Relaxed structures: Ti2ZnGe3

Films of Ti2ZnGe3 were cut with (010) or (110) faces. Each has the bulk's composition, and bare surfaces. Indices refer to the conventional cell of the ordered crystal (Amm2). The in-plane lattice was held at the bulk's, and all atoms relaxed.

Ti2ZnGe3 (Amm2), relaxed in r2SCAN+D3(BJ):
{"group": "Amm2", "cell": {"a": 3.646, "b": 3.654, "c": 13.836}, "sites": [["Ge", "2a", 0, 0, 0.666], ["Ge", "2b", 0.5, 0, 0.5282], ["Ge", "2b", 0.5, 0, 0.8496], ["Ti", "2a", 0, 0, 0.0002], ["Ti", "2b", 0.5, 0, 0.1909], ["Zn", "2a", 0, 0, 0.3438]]}

The (010) surface of Ti2ZnGe3 (Amm2), 9.1 Å film, relaxed in r2SCAN:
30
Lattice="3.6644 0 0 0 13.9756 0 0 0 20.3044" pbc="T T F"
Ge 1.832 0.458 6.334
Ge 0 2.218 6.35
Zn 0 11.61 6.359
Ge 1.832 5.141 6.472
Ti 0 7.055 6.538
Ti 1.832 9.585 6.633
Zn 0 4.742 8.203
Ge 1.832 11.968 8.181
Ti 0 0.079 8.346
Ti 1.832 2.611 8.314
Ge 1.832 7.291 8.324
Ge 0 9.305 8.365
Ge 1.832 0.388 10.152
Ge 0 2.329 10.152
Ge 1.832 4.823 10.152
Ti 0 6.986 10.152
Ti 1.832 9.69 10.152
Zn 0 11.852 10.152
Ge 0 9.305 11.939
Ti 0 0.079 11.959
Ti 1.832 2.611 11.99
Ge 1.832 7.291 11.98
Zn 0 4.742 12.101
Ge 1.832 11.968 12.124
Ti 1.832 9.585 13.672
Ge 1.832 5.141 13.833
Ti 0 7.055 13.766
Zn 0 11.61 13.945
Ge 1.832 0.458 13.971
Ge 0 2.218 13.954

The (010) surface of Ti2ZnGe3 (Amm2), 9.1 Å film, relaxed in PBEsol:
30
Lattice="3.6489 0 0 0 13.8118 0 0 0 20.3044" pbc="T T F"
Ge 0 2.22 6.337
Zn 0 11.612 6.332
Ge 1.824 0.357 6.357
Ge 1.824 4.969 6.499
Ti 0 6.942 6.563
Ti 1.824 9.526 6.641
Zn 0 4.685 8.246
Ge 1.824 11.815 8.226
Ti 1.824 2.561 8.31
Ge 1.824 7.214 8.326
Ti 0 0.1 8.361
Ge 0 9.213 8.364
Ge 1.824 0.368 10.152
Ge 0 2.32 10.152
Ge 1.824 4.77 10.152
Ti 0 6.92 10.152
Ti 1.824 9.558 10.152
Zn 0 11.717 10.152
Ti 0 0.1 11.944
Ge 0 9.213 11.941
Ti 1.824 2.561 11.995
Ge 1.824 7.214 11.978
Zn 0 4.685 12.059
Ge 1.824 11.815 12.078
Ti 0 6.942 13.741
Ti 1.824 9.526 13.663
Ge 1.824 4.969 13.806
Ge 1.824 0.357 13.948
Ge 0 2.22 13.967
Zn 0 11.612 13.972

The (010) surface of Ti2ZnGe3 (Amm2), 9.1 Å film, relaxed in r2SCAN+D3(BJ):
30
Lattice="3.6458 0 0 0 13.8364 0 0 0 20.3044" pbc="T T F"
Ge 1.823 0.348 6.331
Ge 0 2.156 6.318
Zn 0 11.642 6.32
Ge 1.823 5.011 6.487
Ti 0 6.955 6.537
Ti 1.823 9.559 6.628
Zn 0 4.698 8.231
Ge 1.823 11.848 8.213
Ti 1.823 2.566 8.292
Ge 1.823 7.227 8.316
Ti 0 0.093 8.365
Ge 0 9.222 8.357
Ge 1.823 0.392 10.152
Ge 0 2.334 10.152
Ge 1.823 4.782 10.152
Ti 0 6.935 10.152
Ti 1.823 9.569 10.152
Zn 0 11.734 10.152
Ti 0 0.093 11.939
Ge 0 9.222 11.948
Ti 1.823 2.566 12.012
Ge 1.823 7.227 11.988
Zn 0 4.698 12.073
Ge 1.823 11.848 12.091
Ti 1.823 9.559 13.677
Ge 1.823 5.011 13.817
Ti 0 6.955 13.767
Ge 1.823 0.348 13.973
Ge 0 2.156 13.986
Zn 0 11.642 13.984

The (110) surface of Ti2ZnGe3 (Amm2), 7.7 Å film, relaxed in r2SCAN:
36
Lattice="5.1889 0 0 0 13.9756 0 0 0 19.4533" pbc="T T F"
Ge 3.779 7.589 6.059
Ge 1.608 2.13 6.441
Ti 1.15 7.178 6.515
Ti 4.156 2.617 6.761
Zn 1.29 11.893 6.885
Ge 3.896 11.776 7.021
Ge 4.537 5.254 7.073
Zn 1.958 4.577 7.29
Ge 2.483 9.371 7.429
Ge 0.227 0.322 7.628
Ti 5.094 9.572 7.686
Ti 2.826 13.968 7.929
Ti 3.601 7.081 8.913
Ge 1.031 7.322 8.993
Ge 4.119 2.322 9.227
Ti 1.505 2.445 9.216
Ge 1.512 11.857 9.53
Zn 4.099 11.806 9.599
Zn 4.99 4.818 9.855
Ge 2.388 4.87 9.923
Ge 4.97 9.31 10.226
Ti 2.394 9.433 10.237
Ti 0.299 0.093 10.541
Ge 2.869 0.334 10.461
Ti 1.073 6.98 11.524
Ti 3.995 2.584 11.767
Ge 3.673 7.31 11.825
Ge 1.417 2.383 12.025
Zn 1.942 11.564 12.163
Ge 0.004 4.788 12.433
Ge 4.552 12.242 12.38
Zn 2.61 4.906 12.568
Ti 4.933 9.605 12.692
Ti 2.75 0.19 12.939
Ge 2.292 9.118 13.012
Ge 0.121 0.601 13.394

The (110) surface of Ti2ZnGe3 (Amm2), 7.7 Å film, relaxed in PBEsol:
36
Lattice="5.1626 0 0 0 13.8118 0 0 0 19.4533" pbc="T T F"
Ge 3.747 7.38 6.242
Ge 1.471 2.207 6.4
Ti 1.139 7.101 6.596
Ti 4.011 2.534 6.69
Zn 1.223 11.746 6.84
Ge 3.818 11.629 7.004
Ge 4.855 5.009 7.183
Zn 2.285 4.666 7.328
Ge 2.46 9.249 7.537
Ge 0.134 0.321 7.58
Ti 5.049 9.474 7.792
Ti 2.715 0.01 7.869
Ti 3.68 7.006 9.012
Ge 4.042 2.305 9.146
Ti 1.451 2.478 9.134
Ge 1.111 7.255 9.073
Ge 1.408 11.713 9.465
Zn 3.975 11.673 9.557
Zn 5.067 4.767 9.896
Ge 2.472 4.807 9.988
Ge 5.001 9.211 10.307
Ti 2.429 9.384 10.319
Ti 0.2 0.1 10.441
Ge 2.769 0.35 10.381
Ti 1.165 6.915 11.584
Ti 3.994 2.568 11.661
Ge 1.42 2.343 11.917
Ge 3.746 7.227 11.873
Zn 1.595 11.572 12.125
Ge 4.187 11.915 12.27
Ge 0.062 4.723 12.449
Zn 2.657 4.84 12.613
Ti 5.031 9.44 12.764
Ti 2.741 0.195 12.857
Ge 2.409 9.113 13.053
Ge 0.133 0.474 13.211

The (110) surface of Ti2ZnGe3 (Amm2), 7.7 Å film, relaxed in r2SCAN+D3(BJ):
36
Lattice="5.1612 0 0 0 13.8364 0 0 0 19.4533" pbc="T T F"
Ge 3.78 7.525 6.07
Ge 1.579 2.108 6.417
Ti 1.164 7.109 6.53
Ti 4.115 2.587 6.734
Zn 1.281 11.778 6.848
Ge 3.872 11.66 6.978
Ge 4.513 5.202 7.098
Zn 1.955 4.533 7.34
Ge 2.489 9.284 7.456
Ge 0.211 0.312 7.624
Ti 5.086 9.49 7.721
Ti 2.796 13.83 7.917
Ti 3.59 7.011 8.927
Ge 1.032 7.238 9.007
Ge 4.08 2.31 9.199
Ti 1.48 2.408 9.201
Ge 1.481 11.719 9.487
Zn 4.054 11.689 9.555
Zn 4.986 4.771 9.899
Ge 2.399 4.801 9.966
Ge 4.961 9.228 10.254
Ti 2.399 9.326 10.253
Ge 2.847 0.32 10.446
Ti 0.289 0.093 10.527
Ti 1.083 6.912 11.537
Ti 3.955 2.572 11.733
Ge 3.669 7.23 11.829
Ge 1.39 2.366 11.998
Zn 1.924 11.451 12.113
Ge 4.527 12.121 12.355
Ge 0.007 4.742 12.475
Zn 2.598 4.86 12.605
Ti 4.925 9.505 12.719
Ti 2.716 0.191 12.924
Ge 2.3 9.026 13.036
Ge 0.099 0.607 13.383
